Relaxed structures: Pnma SrH2(011) on F-43m CdSe(110)

1 cell of SrH2(011) on 2 of CdSe(110), with [100] along [001]; the film is strained by +5.0% and −3.3% in the plane and −0.7% along its normal. The learned potential PET-MAD placed the film on the substrate, for up to three pairs of terminations. DFT then relaxed up to 6 Å on each side of the interface, with the rest of the substrate held and the rest of the film rigid, and the same atoms of each slab alone.

The interface (22 Cd, 48 H, 22 Se and 24 Sr atoms), relaxed in r2SCAN+rVV10:
116
Lattice="0 6.1109 0 -8.6421 0 0 0 0 56" pbc="T T F"
Se -6.476 1.693 6.885
Se -2.155 1.693 6.885
Cd -8.637 0.479 7.617
Cd -4.316 0.479 7.617
Cd -6.477 3.071 9.11
Cd -2.156 3.071 9.11
Se -8.639 4.598 9.279
Se -4.318 4.598 9.279
Se -6.477 1.574 11.347
Se -2.156 1.574 11.347
Cd -8.637 0.041 11.436
Cd -4.316 0.041 11.436
Cd -6.482 3.055 13.541
Cd -2.16 3.055 13.541
Se -4.321 4.583 13.541
Se 0 4.583 13.541
Cd -4.321 0 15.702
Cd 0 0 15.702
Se -6.482 1.528 15.702
Se -2.16 1.528 15.702
Cd -6.482 3.055 17.863
Cd -2.16 3.055 17.863
Se -4.321 4.583 17.863
Se 0 4.583 17.863
Cd -4.321 0 20.023
Cd 0 0 20.023
Se -6.482 1.528 20.023
Se -2.16 1.528 20.023
Cd -6.482 3.055 22.183
Cd -2.16 3.055 22.183
Se -4.321 4.583 22.183
Se 0 4.583 22.183
Cd -4.295 0.034 24.318
Cd -0.015 0.015 24.334
Se -6.483 1.514 24.308
Se -2.148 1.567 24.373
Cd -6.413 3.083 26.423
Se -8.622 4.564 26.475
Se -4.311 4.647 26.477
Cd -2.199 3.085 26.563
Cd -8.594 0.109 28.468
Se -6.401 1.605 28.61
Se -1.966 1.762 28.822
Cd -4.461 5.789 28.92
H -3.002 4.811 29.605
H -5.877 4.607 29.89
H -8.588 5.531 30.247
Sr -8.321 3.16 30.554
Sr -4.16 3 30.687
H -4.321 0.648 30.764
Sr -2.178 6.094 31.502
Sr -6.474 0.103 31.609
H -1.86 3.674 31.651
H -6.291 2.507 31.754
H -0.187 1.383 32.412
H -4.558 4.77 32.629
H -7.903 4.502 32.933
H -3.545 1.748 33.021
H -1.872 5.565 33.846
H -6.203 0.662 33.91
Sr -1.647 3.143 34.003
Sr -5.954 3.082 34.064
Sr -4.038 0.02 34.887
Sr -8.381 0.085 34.891
H -8.144 2.508 35.035
H -3.797 3.714 35.071
H -2.135 1.427 35.916
H -6.471 4.806 35.914
H -5.453 1.734 36.361
H -1.123 4.463 36.363
H -8.105 0.66 37.216
H -3.778 5.56 37.217
Sr -7.843 3.074 37.397
Sr -3.516 3.147 37.398
Sr -5.947 0.017 38.244
Sr -1.622 0.09 38.246
H -1.358 2.501 38.429
H -5.685 3.714 38.428
H -4.006 1.427 39.285
H -8.343 4.806 39.282
H -7.325 1.734 39.73
H -2.995 4.463 39.731
H -1.334 0.66 40.584
H -5.65 5.56 40.585
Sr -5.388 3.147 40.766
Sr -1.072 3.074 40.766
Sr -7.819 0.017 41.613
Sr -3.493 0.09 41.615
H -3.23 2.501 41.797
H -7.557 3.714 41.796
H -5.878 1.427 42.653
H -1.573 4.806 42.651
H -0.555 1.734 43.098
H -4.867 4.463 43.1
H -3.206 0.66 43.953
H -7.522 5.56 43.954
Sr -7.259 3.147 44.135
Sr -2.944 3.074 44.134
Sr -5.362 0.142 44.998
Sr -1.044 6.078 44.995
H -5.118 2.558 45.164
H -0.798 3.663 45.156
H -7.769 1.388 46.02
H -3.45 4.831 46.021
H -2.396 1.589 46.404
H -6.716 4.625 46.404
H -0.743 5.351 47.35
H -5.064 0.863 47.354
Sr -0.657 2.982 47.521
Sr -4.977 3.236 47.527
Sr -7.252 0.161 48.335
Sr -2.927 6.057 48.334
H -7.101 2.594 48.552
H -2.776 3.625 48.554
H -0.886 1.066 49.114
H -5.205 5.165 49.113

The strained slab of Pnma SrH2(011) alone (48 H and 24 Sr atoms), relaxed in r2SCAN+rVV10:
72
Lattice="0 6.1109 0 -8.6421 0 0 0 0 33.6" pbc="T T F"
H -1.798 2.11 7.22
H -6.118 4.128 7.22
H -4.206 0.566 7.742
H -8.527 5.672 7.741
Sr -4.059 3.014 8
Sr -8.381 3.224 8
Sr -2.003 0.196 8.797
Sr -6.324 6.042 8.798
H -6.261 2.308 8.951
H -1.939 3.93 8.951
H -0.269 1.581 9.922
H -4.59 4.657 9.923
H -3.55 1.781 10.265
H -7.873 4.456 10.265
H -6.185 0.609 11.141
H -1.865 5.628 11.143
Sr -5.983 3.03 11.328
Sr -1.66 3.207 11.328
Sr -4.044 0.013 12.17
Sr -8.365 0.114 12.171
H -8.149 2.525 12.362
H -3.831 3.711 12.364
H -2.156 1.434 13.208
H -6.493 4.813 13.205
H -5.475 1.741 13.653
H -1.145 4.47 13.654
H -8.127 0.666 14.507
H -3.8 5.566 14.508
Sr -7.864 3.081 14.689
Sr -3.538 3.154 14.689
Sr -5.969 0.023 15.536
Sr -1.643 0.097 15.538
H -1.38 2.507 15.72
H -5.707 3.721 15.719
H -4.028 1.434 16.576
H -8.365 4.813 16.574
H -7.347 1.741 17.021
H -3.017 4.47 17.023
H -1.356 0.666 17.876
H -5.672 5.566 17.877
Sr -1.094 3.081 18.057
Sr -5.409 3.154 18.058
Sr -7.841 0.023 18.904
Sr -3.515 0.097 18.906
H -3.252 2.507 19.089
H -7.579 3.721 19.088
H -5.9 1.434 19.945
H -1.595 4.813 19.942
H -0.577 1.741 20.39
H -4.889 4.47 20.391
H -3.228 0.666 21.244
H -7.544 5.566 21.245
Sr -2.966 3.081 21.426
Sr -7.281 3.154 21.426
Sr -5.383 0.148 22.29
Sr -1.065 6.085 22.286
H -0.819 3.67 22.448
H -5.14 2.565 22.456
H -7.791 1.395 23.311
H -3.472 4.838 23.312
H -2.418 1.596 23.695
H -6.738 4.632 23.695
H -5.085 0.87 24.646
H -0.764 5.358 24.641
Sr -0.678 2.989 24.812
Sr -4.999 3.242 24.819
Sr -7.274 0.168 25.626
Sr -2.949 6.064 25.625
H -7.123 2.601 25.843
H -2.798 3.632 25.845
H -0.907 1.073 26.405
H -5.226 5.172 26.404
